Relaxed structures from a DFT study of Ni(CO)2 adsorbed on Al/Ni-terminated NiAl(110) precovered with 5.3 Al(CH3) per nm²

They can include metastable forms and reference structures, such as a clean host or a free molecule. Learned potentials proposed many of the starting structures, and made any amorphous part.

A slab (Al37C7H15Ni33O2), relaxed in rev-vdW-DF2 with the first 32 atoms held:
94
Lattice="9.9787 0 0 -3.3262 9.408 0 0 0 25" pbc="T T F"
Ni 0 0 6
Al 2.495 0 6
Ni 4.989 0 6
Al 7.484 0 6
Al -0.832 2.352 6
Ni 1.663 2.352 6
Al 4.158 2.352 6
Ni 6.652 2.352 6
Ni -1.663 4.704 6
Al 0.832 4.704 6
Ni 3.326 4.704 6
Al 5.821 4.704 6
Al -2.495 7.056 6
Ni 0 7.056 6
Al 2.495 7.056 6
Ni 4.989 7.056 6
Al 0.832 1.176 8.037
Ni 3.326 1.176 8.037
Al 5.821 1.176 8.037
Ni 8.316 1.176 8.037
Ni 0 3.528 8.037
Al 2.495 3.528 8.037
Ni 4.989 3.528 8.037
Al 7.484 3.528 8.037
Al -0.832 5.88 8.037
Ni 1.663 5.88 8.037
Al 4.158 5.88 8.037
Ni 6.653 5.88 8.037
Ni -1.663 8.232 8.037
Al 0.832 8.232 8.037
Ni 3.326 8.232 8.037
Al 5.821 8.232 8.037
Ni 3.321 4.696 10.048
Ni 0.017 7.033 10.045
Al 2.509 7.048 10.007
Ni 5.006 7.072 10.039
Ni 1.641 9.397 10.037
Ni 0.002 0.019 10.066
Al 7.488 0.034 10.076
Ni 1.66 2.326 10.053
Al 4.177 2.367 10.084
Ni 6.659 2.373 10.123
Al 9.138 2.368 10.129
Ni -1.668 4.72 10.066
Al 0.827 4.668 10.062
Al 5.803 4.686 10.09
Al -2.475 7.094 10.051
Al -0.855 9.366 10.052
Ni 3.263 1.107 11.97
Ni 1.754 5.856 11.971
Ni 6.648 5.96 11.972
Ni 3.318 8.183 11.978
Al 5.698 1.093 12.09
Al 0.774 1.206 12.121
Al 2.559 3.473 12.102
Al -0.802 5.91 12.067
Al 4.191 5.888 12.145
Al 0.883 8.149 12.123
Al 5.784 8.276 12.113
Al 7.548 3.652 12.154
Ni 8.187 1.191 12.256
Ni 5.077 3.496 12.307
Ni 0.09 3.603 12.266
Ni -1.666 8.249 12.256
Al 2.604 0.105 14.004
Ni 6.515 2.376 14.029
Al 0.997 4.971 13.996
Al 7.404 6.914 13.995
Al 3.849 9.288 14.043
Al 9.089 2.425 14.14
C 4.949 3.558 14.158
O 4.341 4.001 15.07
H 4.135 7.334 15.695
C 6.614 2.172 15.777
C 3.927 8.409 15.808
C 3.015 0.27 15.916
C 1.171 5.385 15.905
C 7.275 6.584 15.925
C -0.171 2.148 15.968
H 0.916 2.309 16.007
H 1.362 6.462 16.033
H 6.681 5.678 16.124
H 3.383 1.281 16.154
H 0.484 8.961 16.179
H -0.375 1.122 16.316
H 2.03 4.842 16.328
H 2.959 8.515 16.325
H -1.706 6.452 16.372
H 6.786 7.426 16.44
H 0.276 5.117 16.483
H 4.692 8.846 16.468
H 2.146 0.057 16.556
H -0.637 2.834 16.692
O 6.608 2.086 16.929

A slab (Al37C7H15Ni33O2), relaxed in rev-vdW-DF2 with the first 32 atoms held:
94
Lattice="9.9787 0 0 -3.3262 9.408 0 0 0 25" pbc="T T F"
Ni 0 0 6
Al 2.495 0 6
Ni 4.989 0 6
Al 7.484 0 6
Al -0.832 2.352 6
Ni 1.663 2.352 6
Al 4.158 2.352 6
Ni 6.652 2.352 6
Ni -1.663 4.704 6
Al 0.832 4.704 6
Ni 3.326 4.704 6
Al 5.821 4.704 6
Al -2.495 7.056 6
Ni 0 7.056 6
Al 2.495 7.056 6
Ni 4.989 7.056 6
Al 0.832 1.176 8.037
Ni 3.326 1.176 8.037
Al 5.821 1.176 8.037
Ni 8.316 1.176 8.037
Ni 0 3.528 8.037
Al 2.495 3.528 8.037
Ni 4.989 3.528 8.037
Al 7.484 3.528 8.037
Al -0.832 5.88 8.037
Ni 1.663 5.88 8.037
Al 4.158 5.88 8.037
Ni 6.653 5.88 8.037
Ni -1.663 8.232 8.037
Al 0.832 8.232 8.037
Ni 3.326 8.232 8.037
Al 5.821 8.232 8.037
Al 2.481 0.009 10.047
Al -0.821 2.344 10.024
Ni 6.678 2.348 10.045
Al 4.171 2.373 10.03
Ni -1.65 4.681 10.045
Ni 3.316 4.727 10.039
Al 7.469 7.036 10.03
Ni 4.965 7.058 10.039
Ni 1.663 2.36 10.077
Al 0.842 4.734 10.078
Al 5.829 4.699 10.07
Ni 0.006 7.08 10.102
Al 2.479 7.067 10.123
Ni 1.642 9.395 10.102
Al 4.133 9.388 10.078
Ni 6.645 9.406 10.077
Ni 8.357 1.21 11.999
Ni 3.33 1.252 11.968
Ni -0.018 3.477 11.999
Ni -1.734 8.203 11.968
Al 5.828 1.203 12.064
Ni 4.981 3.501 12.051
Al 2.485 3.578 12.093
Al 4.218 5.837 12.077
Al -0.854 5.864 12.064
Ni 6.676 5.898 12.051
Al 5.771 8.225 12.093
Al 7.478 3.533 12.203
Al 0.844 1.168 12.274
Ni 1.634 5.928 12.257
Ni 3.271 8.245 12.257
Al 0.732 8.303 12.268
Ni 2.416 0.056 14.028
Al 7.518 0.232 13.982
Al 4.032 2.159 14.015
Al 0.626 4.595 13.982
Al -2.355 7.238 14.015
Al 2.699 6.913 14.122
C 1.249 0.878 15.066
C 0.188 8.686 15.149
H 4.224 5.852 15.846
C 7.512 0.618 15.91
O 0.606 1.33 15.919
C 4.382 2.744 15.861
H 5.258 3.409 15.913
C 0.268 4.468 15.911
H 6.821 5.68 15.911
C 3.322 6.477 15.938
C 7.195 6.714 15.862
O 0.812 8.243 16.029
H 7.726 1.685 16.077
H -0.671 3.918 16.081
H 6.529 0.388 16.348
H 3.514 3.3 16.25
H 6.413 7.376 16.27
H 1.065 3.933 16.448
H 0.169 5.471 16.354
H 8.273 0.039 16.453
H 4.554 1.888 16.531
H 2.571 5.916 16.512
H -1.905 6.799 16.519
H 3.584 7.376 16.514

A slab (Al37C7H15Ni33O2), relaxed in rev-vdW-DF2 with the first 32 atoms held:
94
Lattice="9.9787 0 0 -3.3262 9.408 0 0 0 25" pbc="T T F"
Ni 0 0 6
Al 2.495 0 6
Ni 4.989 0 6
Al 7.484 0 6
Al -0.832 2.352 6
Ni 1.663 2.352 6
Al 4.158 2.352 6
Ni 6.652 2.352 6
Ni -1.663 4.704 6
Al 0.832 4.704 6
Ni 3.326 4.704 6
Al 5.821 4.704 6
Al -2.495 7.056 6
Ni 0 7.056 6
Al 2.495 7.056 6
Ni 4.989 7.056 6
Al 0.832 1.176 8.037
Ni 3.326 1.176 8.037
Al 5.821 1.176 8.037
Ni 8.316 1.176 8.037
Ni 0 3.528 8.037
Al 2.495 3.528 8.037
Ni 4.989 3.528 8.037
Al 7.484 3.528 8.037
Al -0.832 5.88 8.037
Ni 1.663 5.88 8.037
Al 4.158 5.88 8.037
Ni 6.653 5.88 8.037
Ni -1.663 8.232 8.037
Al 0.832 8.232 8.037
Ni 3.326 8.232 8.037
Al 5.821 8.232 8.037
Ni 4.984 0.009 10.049
Ni 3.293 4.711 10.022
Ni -0.005 7.047 10.049
Al 2.487 7.056 10.001
Ni 4.988 7.053 10.046
Al 7.481 7.059 10.028
Al -0.84 9.391 10.012
Ni 0.005 0.007 10.065
Al 7.502 0.028 10.071
Ni 1.681 2.349 10.08
Al -0.82 2.353 10.136
Al 4.186 2.388 10.088
Ni 6.686 2.37 10.062
Al 0.814 4.675 10.067
Al 5.788 4.676 10.141
Ni 8.299 4.69 10.091
Ni 3.283 1.124 11.945
Al 5.796 1.145 12.039
Ni 1.706 5.903 11.965
Ni 6.668 5.977 12.018
Ni -1.662 8.237 12.009
Ni 3.298 8.176 11.951
Al 2.568 3.499 12.14
Al -0.804 5.894 12.08
Al 5.778 8.266 12.112
Al 0.84 1.158 12.17
Ni 0.082 3.56 12.241
Al 7.515 3.604 12.164
Al 4.155 5.88 12.156
Al 0.833 8.221 12.192
Ni 8.274 1.173 12.261
Ni 5.031 3.572 12.563
Al -2.423 7.12 13.946
Al 0.989 4.938 13.981
Al 3.814 9.253 14.034
Al 4.093 1.602 14.075
Ni 6.554 2.3 14.097
Al 9.094 2.444 14.164
C 5.401 3.912 14.332
O 5.188 4.611 15.264
H 4.242 7.26 15.617
C 6.747 2.076 15.831
C 3.979 8.319 15.764
H 2.481 0.764 15.906
C 3.46 1.262 15.905
C 1.291 5.346 15.877
C -2.344 7.132 15.902
C -0.119 2.174 15.97
H 0.961 2.365 15.994
H 1.463 6.427 15.991
H 2.194 4.829 16.24
H -1.3 7.093 16.249
H -0.288 1.136 16.301
H 7.091 6.27 16.319
H -2.8 8.049 16.308
H 3.021 8.357 16.308
H 4.18 0.603 16.416
H 4.737 8.779 16.416
H 3.386 2.187 16.499
H 0.447 5.053 16.518
H -0.596 2.832 16.713
O 6.771 1.964 16.981

A slab (Al37C7H15Ni33O2), relaxed in rev-vdW-DF2 with the first 32 atoms held:
94
Lattice="9.9787 0 0 -3.3262 9.408 0 0 0 25" pbc="T T F"
Ni 0 0 6
Al 2.495 0 6
Ni 4.989 0 6
Al 7.484 0 6
Al -0.832 2.352 6
Ni 1.663 2.352 6
Al 4.158 2.352 6
Ni 6.652 2.352 6
Ni -1.663 4.704 6
Al 0.832 4.704 6
Ni 3.326 4.704 6
Al 5.821 4.704 6
Al -2.495 7.056 6
Ni 0 7.056 6
Al 2.495 7.056 6
Ni 4.989 7.056 6
Al 0.832 1.176 8.037
Ni 3.326 1.176 8.037
Al 5.821 1.176 8.037
Ni 8.316 1.176 8.037
Ni 0 3.528 8.037
Al 2.495 3.528 8.037
Ni 4.989 3.528 8.037
Al 7.484 3.528 8.037
Al -0.832 5.88 8.037
Ni 1.663 5.88 8.037
Al 4.158 5.88 8.037
Ni 6.653 5.88 8.037
Ni -1.663 8.232 8.037
Al 0.832 8.232 8.037
Ni 3.326 8.232 8.037
Al 5.821 8.232 8.037
Ni 1.654 2.332 10.03
Al 9.121 2.346 10.04
Ni -1.642 4.735 10.034
Al 0.873 4.719 10.045
Ni 0.026 7.055 10.048
Al -0.87 9.374 10.047
Al 4.168 2.362 10.075
Ni 6.629 2.353 10.099
Ni 3.35 4.712 10.1
Al 5.826 4.686 10.082
Al 2.515 7.048 10.107
Al -2.473 7.09 10.054
Ni 5.002 7.062 10.055
Ni 1.638 9.387 10.061
Al 4.129 9.404 10.095
Ni 6.632 9.406 10.069
Ni 3.242 1.121 11.963
Ni 0.035 3.534 11.953
Ni 6.695 5.933 11.982
Al 5.71 1.098 12.121
Al 0.734 1.226 12.148
Ni 8.223 1.272 12.077
Al 2.546 3.441 12.084
Al 7.594 3.638 12.139
Al -0.783 5.896 12.072
Al 4.23 5.88 12.134
Al 0.825 8.189 12.083
Al 5.792 8.271 12.109
Ni 1.727 5.763 12.226
Ni 5.059 3.515 12.258
Ni 3.347 8.214 12.251
Ni -1.71 8.274 12.255
Al 2.599 0.133 13.999
Ni 6.471 2.509 13.965
Al 0.751 4.457 13.976
Al 7.464 6.898 14.001
Al 7.525 0.209 14.1
C 4.914 3.614 14.131
Al 2.42 7.043 14.083
O 4.287 4.049 15.035
C 7.124 2.688 15.59
C 2.783 0.459 15.926
C 0.718 3.923 15.865
C 7.4 6.48 15.92
C 4.957 9.162 15.872
H 9.233 0.3 16.007
H 0.28 2.917 15.956
C 2.227 7.104 16.047
H 5.162 8.087 15.975
H 3.478 1.295 16.108
H 1.752 3.888 16.242
H -1.755 5.797 16.18
H 6.459 5.966 16.173
H 1.811 0.726 16.371
H 1.24 6.729 16.357
H 2.346 8.122 16.443
H 0.142 4.597 16.515
H 2.989 6.462 16.519
H -0.164 8.98 16.457
H -2.493 7.377 16.551
H 7.619 0.048 16.698
O 7.53 2.855 16.658

A slab (Al37C7H15Ni33O2), relaxed in rev-vdW-DF2 with the first 32 atoms held:
94
Lattice="9.9787 0 0 -3.3262 9.408 0 0 0 25" pbc="T T F"
Ni 0 0 6
Al 2.495 0 6
Ni 4.989 0 6
Al 7.484 0 6
Al -0.832 2.352 6
Ni 1.663 2.352 6
Al 4.158 2.352 6
Ni 6.652 2.352 6
Ni -1.663 4.704 6
Al 0.832 4.704 6
Ni 3.326 4.704 6
Al 5.821 4.704 6
Al -2.495 7.056 6
Ni 0 7.056 6
Al 2.495 7.056 6
Ni 4.989 7.056 6
Al 0.832 1.176 8.037
Ni 3.326 1.176 8.037
Al 5.821 1.176 8.037
Ni 8.316 1.176 8.037
Ni 0 3.528 8.037
Al 2.495 3.528 8.037
Ni 4.989 3.528 8.037
Al 7.484 3.528 8.037
Al -0.832 5.88 8.037
Ni 1.663 5.88 8.037
Al 4.158 5.88 8.037
Ni 6.653 5.88 8.037
Ni -1.663 8.232 8.037
Al 0.832 8.232 8.037
Ni 3.326 8.232 8.037
Al 5.821 8.232 8.037
Ni 4.984 0.01 10.049
Ni 3.293 4.711 10.022
Ni -0.005 7.047 10.049
Al 2.487 7.056 10.001
Ni 4.988 7.053 10.046
Al 7.481 7.059 10.028
Al -0.84 9.391 10.011
Ni 0.005 0.008 10.065
Al 7.502 0.028 10.072
Ni 1.681 2.349 10.08
Al -0.82 2.353 10.137
Al 4.186 2.389 10.088
Ni 6.686 2.37 10.062
Al 0.814 4.675 10.067
Al 5.788 4.676 10.141
Ni 8.298 4.691 10.091
Ni 3.282 1.124 11.944
Al 5.795 1.145 12.04
Ni 1.705 5.904 11.964
Ni 6.668 5.978 12.019
Ni -1.663 8.237 12.008
Ni 3.297 8.176 11.951
Al 2.568 3.5 12.14
Al -0.805 5.895 12.08
Al 5.778 8.267 12.111
Al 0.84 1.158 12.171
Ni 0.082 3.561 12.242
Al 7.514 3.604 12.163
Al 4.155 5.881 12.156
Al 0.833 8.222 12.192
Ni 8.274 1.174 12.263
Ni 5.032 3.575 12.565
Al -2.422 7.123 13.946
Al 0.991 4.939 13.981
Al 3.815 9.252 14.034
Al 4.09 1.61 14.073
Ni 6.552 2.299 14.097
Al 9.093 2.447 14.165
C 5.409 3.915 14.333
O 5.2 4.617 15.264
H 4.242 7.259 15.617
C 6.739 2.068 15.831
C 3.985 8.319 15.764
H 2.467 0.784 15.901
C 3.452 1.271 15.902
C 1.296 5.351 15.875
C -2.339 7.141 15.902
C -0.129 2.19 15.977
H 0.951 2.379 16.006
H 1.482 6.431 15.984
H 2.192 4.824 16.243
H -1.293 7.101 16.246
H -0.302 1.155 16.316
H 7.097 6.281 16.324
H -2.791 8.06 16.306
H 3.03 8.363 16.314
H 4.164 0.602 16.412
H 4.749 8.776 16.411
H 3.389 2.194 16.5
H 0.448 5.074 16.517
H -0.61 2.855 16.71
O 6.76 1.953 16.981

A slab (Al37C5H15Ni32), relaxed in rev-vdW-DF2 with the first 32 atoms held:
89
Lattice="9.9787 0 0 -3.3262 9.408 0 0 0 25" pbc="T T F"
Ni 0 0 6
Al 2.495 0 6
Ni 4.989 0 6
Al 7.484 0 6
Al -0.832 2.352 6
Ni 1.663 2.352 6
Al 4.158 2.352 6
Ni 6.652 2.352 6
Ni -1.663 4.704 6
Al 0.832 4.704 6
Ni 3.326 4.704 6
Al 5.821 4.704 6
Al -2.495 7.056 6
Ni 0 7.056 6
Al 2.495 7.056 6
Ni 4.989 7.056 6
Al 0.832 1.176 8.037
Ni 3.326 1.176 8.037
Al 5.821 1.176 8.037
Ni 8.316 1.176 8.037
Ni 0 3.528 8.037
Al 2.495 3.528 8.037
Ni 4.989 3.528 8.037
Al 7.484 3.528 8.037
Al -0.832 5.88 8.037
Ni 1.663 5.88 8.037
Al 4.158 5.88 8.037
Ni 6.653 5.88 8.037
Ni -1.663 8.232 8.037
Al 0.832 8.232 8.037
Ni 3.326 8.232 8.037
Al 5.821 8.232 8.037
Al 4.161 2.351 10.043
Ni 3.316 4.701 10.045
Al 5.816 4.707 10.036
Al 2.504 7.051 10.019
Ni 1.662 9.402 10.048
Ni -0.005 0.018 10.065
Al 7.492 0.029 10.073
Ni 1.656 2.331 10.067
Ni 6.67 2.357 10.086
Al 9.142 2.363 10.125
Al 0.823 4.668 10.073
Ni 8.314 4.704 10.065
Ni 0.011 7.042 10.063
Al -2.479 7.08 10.066
Ni 4.999 7.071 10.05
Al -0.842 9.376 10.068
Ni 3.331 1.141 12.002
Ni 4.991 3.559 11.964
Ni 1.739 5.859 11.985
Ni 6.625 5.886 11.998
Ni 3.321 8.2 11.981
Al 0.81 1.179 12.093
Al 5.738 1.206 12.134
Al 2.558 3.471 12.139
Al -0.824 5.882 12.073
Al 0.898 8.175 12.141
Al 5.819 8.247 12.087
Al 7.448 3.587 12.171
Al 4.18 5.887 12.195
Ni -1.623 8.222 12.248
Ni 8.198 1.185 12.257
Ni 0.05 3.576 12.262
Al 2.586 0.162 13.998
Al 0.951 4.939 13.987
Al 7.373 6.902 13.984
Al 4.01 9.2 13.983
Al -0.789 2.316 14.08
C 2.791 0.356 15.945
C 1.17 5.333 15.902
C 7.243 6.681 15.936
C 3.676 8.875 15.894
H 1.354 6.41 16.039
H 2.96 8.046 16.005
C -0.721 2.294 16.056
H 3.299 1.302 16.188
H 6.539 5.873 16.189
H 2.04 4.793 16.31
H 6.577 0.356 16.386
H 0.266 2.606 16.429
H -1.756 6.436 16.376
H 6.888 7.605 16.42
H 4.593 8.596 16.435
H 0.071 8.939 16.354
H 1.82 0.346 16.464
H 9.039 1.298 16.466
H 8.509 2.993 16.468
H 0.29 5.055 16.5
